Relaxed structures: Pm-3m LaZn(110) on Pm-3m TbHg(110)

1 cell of LaZn(110) on 1 of TbHg(110), with [001] along [001]; the film is strained by −1.1% and −1.1% in the plane and +1.2% along its normal. The learned potential PET-MAD placed the film on the substrate, for up to three pairs of terminations. DFT then relaxed up to 6 Å on each side of the interface, with the rest of the substrate held and the rest of the film rigid, and the same atoms of each slab alone.

The interface (5 Hg, 5 La, 5 Tb and 5 Zn atoms), relaxed in r2SCAN+rVV10:
20
Lattice="3.6946 0 0 0 5.225 0 0 0 38.4" pbc="T T F"
Hg 1.842 2.604 7.356
Tb 3.691 5.214 7.381
Tb 0.003 2.602 9.986
Hg 1.845 5.221 9.959
Tb 0 0 12.594
Hg 1.847 2.612 12.594
Tb 0.002 2.612 15.216
Hg 1.849 5.224 15.235
Hg 1.852 2.609 17.763
Tb 0.005 5.221 17.911
Zn 1.854 5.215 20.45
La 0.007 2.602 20.57
La 0.009 5.21 23.104
Zn 1.856 2.598 23.175
La 0.009 2.597 25.822
Zn 1.857 5.209 25.822
La 0.011 5.211 28.391
Zn 1.864 2.604 28.61
Zn 1.862 5.193 30.95
La 0.011 2.582 31.142

The strained slab of Pm-3m LaZn(110) alone (5 La and 5 Zn atoms), relaxed in r2SCAN+rVV10:
10
Lattice="3.6946 0 0 0 5.225 0 0 0 24" pbc="T T F"
La 0.016 2.585 6.759
Zn 1.861 5.199 6.839
Zn 1.861 2.598 9.235
La 0.015 5.208 9.378
La 0.015 2.589 11.991
Zn 1.862 5.202 11.991
La 0.017 5.204 14.56
Zn 1.87 2.597 14.779
Zn 1.868 5.186 17.119
La 0.016 2.575 17.311
